Relaxed structures: P6/mmm YCu5(0001) on F-43m BN(111)B

1 cell of YCu5(0001) on 4 of BN(111)B, with [2-1-10] along [10-1]; the film is strained by +2.2% and +2.2% in the plane and −1.6% along its normal. The learned potential PET-MAD placed the film on the substrate, for up to three pairs of terminations. DFT then relaxed up to 6 Å on each side of the interface, with the rest of the substrate held and the rest of the film rigid, and the same atoms of each slab alone.

The interface (36 B, 15 Cu, 36 N and 3 Y atoms), relaxed in r2SCAN+rVV10:
90
Lattice="5.1061 0 0 -2.5531 4.422 0 0 0 43.2" pbc="T T F"
B 0 0.06 7.229
B -1.224 2.182 7.229
B 1.224 2.182 7.227
N 1.231 0.765 7.413
N 3.876 0.764 7.416
N 0 2.897 7.414
N 2.553 2.948 7.365
B 1.286 0.733 8.979
B 3.82 0.733 8.98
B 0 2.959 8.981
B 2.553 2.949 9.075
N -0.001 1.474 9.541
N 2.552 1.474 9.515
N -1.277 3.686 9.515
N 1.275 3.685 9.515
B 0 1.474 11.088
B 2.553 1.474 11.088
B -1.276 3.685 11.088
B 1.276 3.685 11.088
N 0 0 11.609
N 2.553 0 11.609
N -1.277 2.211 11.609
N 1.276 2.211 11.609
B 0 0 13.173
B 2.553 0 13.173
B -1.277 2.211 13.173
B 1.276 2.211 13.173
N 1.277 0.737 13.694
N 3.83 0.737 13.694
N 0 2.948 13.694
N 2.553 2.948 13.694
B 1.277 0.737 15.257
B 3.83 0.737 15.257
B 0 2.948 15.257
B 2.553 2.948 15.257
N 0 1.474 15.778
N 2.553 1.474 15.778
N -1.276 3.685 15.778
N 1.276 3.685 15.778
B 0 1.474 17.342
B 2.553 1.474 17.342
B -1.276 3.685 17.342
B 1.276 3.685 17.342
N 0 0 17.863
N 2.553 0 17.863
N -1.277 2.211 17.863
N 1.276 2.211 17.863
B 0 0 19.426
B 2.553 0 19.426
B -1.277 2.211 19.426
B 1.276 2.211 19.426
N 1.277 0.737 19.948
N 3.83 0.737 19.948
N 0 2.948 19.948
N 2.553 2.948 19.948
B 1.276 0.734 21.519
B 3.83 0.737 21.515
B -0.003 2.949 21.519
B 2.555 2.95 21.518
N 0.002 1.475 22.031
N 2.55 1.475 22.029
N -1.277 3.685 22.026
N 1.275 3.683 22.03
B -0.034 1.453 23.612
B 2.588 1.453 23.605
B -1.279 3.685 23.632
B 1.277 3.724 23.61
N 2.553 0 24.093
N 5.103 0 24.096
N 1.276 2.212 24.131
N 3.829 2.209 24.093
B 1.313 2.206 25.551
Cu 2.513 0.018 26.08
Cu 3.791 2.215 26.081
Cu 2.517 4.416 26.092
Cu 3.789 0.748 28.102
Y 1.241 2.219 28.076
Cu -1.304 3.688 28.102
Cu 2.516 0.008 30.095
Cu 5.069 0.008 30.088
Cu 3.792 2.218 30.094
Y 1.238 2.219 32.007
Cu 3.791 0.746 32.074
Cu -1.314 3.692 32.074
Cu 2.515 0.007 34.044
Cu 5.069 0.009 34.042
Cu 3.791 2.218 34.043
Y 1.235 2.219 35.757
Cu 3.791 0.745 36.023
Cu -1.318 3.694 36.023

The strained slab of P6/mmm YCu5(0001) alone (15 Cu and 3 Y atoms), relaxed in r2SCAN+rVV10:
18
Lattice="5.1061 0 0 -2.5531 4.422 0 0 0 23.04" pbc="T T F"
Cu 2.502 0.007 6.605
Cu 5.055 0.007 6.605
Cu 3.778 2.218 6.605
Y 1.226 2.217 8.374
Cu 3.775 0.746 8.521
Cu -1.324 3.689 8.521
Cu 2.502 0.006 10.48
Cu 5.055 0.006 10.474
Cu 3.779 2.218 10.48
Y 1.226 2.217 12.388
Cu 3.778 0.744 12.454
Cu -1.326 3.691 12.454
Cu 2.503 0.006 14.424
Cu 5.057 0.007 14.423
Cu 3.779 2.216 14.424
Y 1.223 2.217 16.138
Cu 3.779 0.744 16.403
Cu -1.33 3.692 16.404

The interface (36 B, 15 Cu, 36 N and 3 Y atoms), relaxed in r2SCAN+rVV10:
90
Lattice="5.1061 0 0 -2.5531 4.422 0 0 0 43.2" pbc="T T F"
B 0 0.06 7.265
B -1.224 2.182 7.265
B 1.224 2.182 7.263
N 1.231 0.765 7.45
N 2.553 2.948 7.402
N 3.876 0.764 7.453
N 0 2.897 7.451
B 1.286 0.733 9.016
B 3.82 0.733 9.016
B 0 2.959 9.017
B 2.553 2.949 9.111
N -0.001 1.474 9.577
N 2.552 1.474 9.552
N -1.277 3.686 9.552
N 1.275 3.685 9.552
B 0 1.474 11.125
B 2.553 1.474 11.125
B -1.276 3.685 11.125
B 1.276 3.685 11.125
N 0 0 11.646
N 2.553 0 11.646
N -1.277 2.211 11.646
N 1.276 2.211 11.646
B 0 0 13.209
B 2.553 0 13.209
B -1.277 2.211 13.209
B 1.276 2.211 13.209
N 1.277 0.737 13.73
N 3.83 0.737 13.73
N 0 2.948 13.73
N 2.553 2.948 13.73
B 1.277 0.737 15.294
B 3.83 0.737 15.294
B 0 2.948 15.294
B 2.553 2.948 15.294
N 0 1.474 15.815
N 2.553 1.474 15.815
N -1.276 3.685 15.815
N 1.276 3.685 15.815
B 0 1.474 17.378
B 2.553 1.474 17.378
B -1.276 3.685 17.378
B 1.276 3.685 17.378
N 0 0 17.899
N 2.553 0 17.899
N -1.277 2.211 17.899
N 1.276 2.211 17.899
B 0 0 19.463
B 2.553 0 19.463
B -1.277 2.211 19.463
B 1.276 2.211 19.463
N 1.277 0.737 19.984
N 3.83 0.737 19.984
N 0 2.948 19.984
N 2.553 2.948 19.984
B 3.831 0.746 21.542
B -0.006 2.944 21.543
B 2.562 2.945 21.542
B 1.27 0.734 21.559
N 1.284 3.689 22.032
N -0.004 1.478 22.068
N 2.544 1.468 22.095
N -1.275 3.679 22.067
B 1.349 3.727 23.539
B -0.032 1.471 23.661
B 2.587 1.494 23.689
B -1.296 3.659 23.66
N 0.018 0.01 24.129
N 3.815 2.204 24.171
N 1.234 2.264 24.169
N 0.024 4.359 24.17
B 0.658 3.328 25.261
Y 1.949 1.127 26.309
Cu -0.816 2.457 26.29
Cu 2.145 4.207 26.259
Cu 0.671 3.335 28.089
Cu -0.604 1.118 28.281
Cu -1.887 3.338 28.281
Y 1.95 1.123 30.183
Cu -0.566 2.619 30.201
Cu 1.908 4.048 30.205
Cu -0.607 1.122 32.174
Cu -1.883 3.335 32.174
Cu 0.669 3.334 32.175
Cu -0.608 2.598 34.127
Cu 1.945 4.072 34.128
Y 1.944 1.123 34.195
Cu -0.61 1.124 36.031
Cu -1.886 3.334 36.032
Cu 0.668 3.333 36.032

The strained slab of P6/mmm YCu5(0001) alone (15 Cu and 3 Y atoms), relaxed in r2SCAN+rVV10:
18
Lattice="5.1061 0 0 -2.5531 4.422 0 0 0 23.04" pbc="T T F"
Cu -0.586 2.583 6.625
Cu 1.926 4.081 6.625
Y 1.947 1.121 6.777
Cu -0.607 1.121 8.596
Cu -1.883 3.332 8.588
Cu 0.67 3.332 8.596
Y 1.947 1.121 10.558
Cu -0.605 2.594 10.575
Cu 1.946 4.069 10.575
Cu -0.606 1.12 12.544
Cu -1.882 3.333 12.544
Cu 0.671 3.332 12.544
Cu -0.607 2.597 14.496
Cu 1.946 4.07 14.498
Y 1.945 1.122 14.564
Cu -0.609 1.122 16.401
Cu -1.885 3.332 16.402
Cu 0.669 3.331 16.402

The interface (36 B, 15 Cu, 36 N and 3 Y atoms), relaxed in r2SCAN+rVV10:
90
Lattice="5.1061 0 0 -2.5531 4.422 0 0 0 43.2" pbc="T T F"
N 2.557 1.48 6.635
B 1.48 0.859 7.714
B 3.628 0.861 7.718
B 2.558 2.717 7.713
B 0.003 2.95 7.963
N 0.002 1.498 8.101
N -1.256 3.677 8.101
N 1.262 3.677 8.098
N 2.554 1.48 8.628
B 0.001 1.476 9.867
B -1.269 3.688 9.867
B 1.279 3.686 9.864
B 2.555 1.478 10.028
N 0.002 0 10.334
N -1.256 2.224 10.423
N 1.258 2.223 10.42
N 0.006 4.404 10.42
B 0 0 11.979
B 2.553 0 11.979
B -1.277 2.211 11.979
B 1.276 2.211 11.979
N 1.277 0.737 12.5
N 3.83 0.737 12.5
N 0 2.948 12.5
N 2.553 2.948 12.5
B 1.277 0.737 14.063
B 3.83 0.737 14.063
B 0 2.948 14.063
B 2.553 2.948 14.063
N 0 1.474 14.584
N 2.553 1.474 14.584
N -1.276 3.685 14.584
N 1.276 3.685 14.584
B 0 1.474 16.148
B 2.553 1.474 16.148
B -1.276 3.685 16.148
B 1.276 3.685 16.148
N 0 0 16.669
N 2.553 0 16.669
N -1.277 2.211 16.669
N 1.276 2.211 16.669
B 0 0 18.232
B 2.553 0 18.232
B -1.277 2.211 18.232
B 1.276 2.211 18.232
N 1.277 0.737 18.753
N 3.83 0.737 18.753
N 0 2.948 18.753
N 2.553 2.948 18.753
B 1.277 0.737 20.317
B 3.83 0.737 20.317
B 0 2.948 20.317
B 2.553 2.948 20.317
N 0 1.474 20.838
N 2.553 1.474 20.838
N -1.276 3.685 20.838
N 1.276 3.685 20.838
B 0 1.47 22.405
B 2.553 1.475 22.398
B -1.28 3.688 22.407
B 1.28 3.688 22.407
N 0 0.001 22.909
N -1.27 2.215 22.922
N 1.27 2.215 22.922
N 0 4.416 22.932
B 2.552 0.107 24.482
B 1.349 2.175 24.465
B 3.756 2.175 24.466
B 2.553 4.413 24.5
N 1.267 0.742 24.996
N 3.838 0.741 24.998
N 2.553 2.959 24.982
Cu 2.549 0.158 26.866
Y 0 1.583 26.899
Cu 2.562 3.018 26.952
Cu -1.257 3.838 28.845
Cu 1.262 3.835 28.843
Cu 2.551 1.614 28.892
Y 0.001 1.619 30.85
Cu 2.562 3.113 30.836
Cu 2.549 0.148 30.862
Cu 2.555 1.634 32.826
Cu -1.275 3.846 32.827
Cu 1.279 3.847 32.826
Cu 2.554 0.162 34.78
Y 0 1.636 34.847
Cu 2.554 3.11 34.779
Cu 2.552 1.636 36.683
Cu -1.276 3.845 36.684
Cu 1.276 3.846 36.684
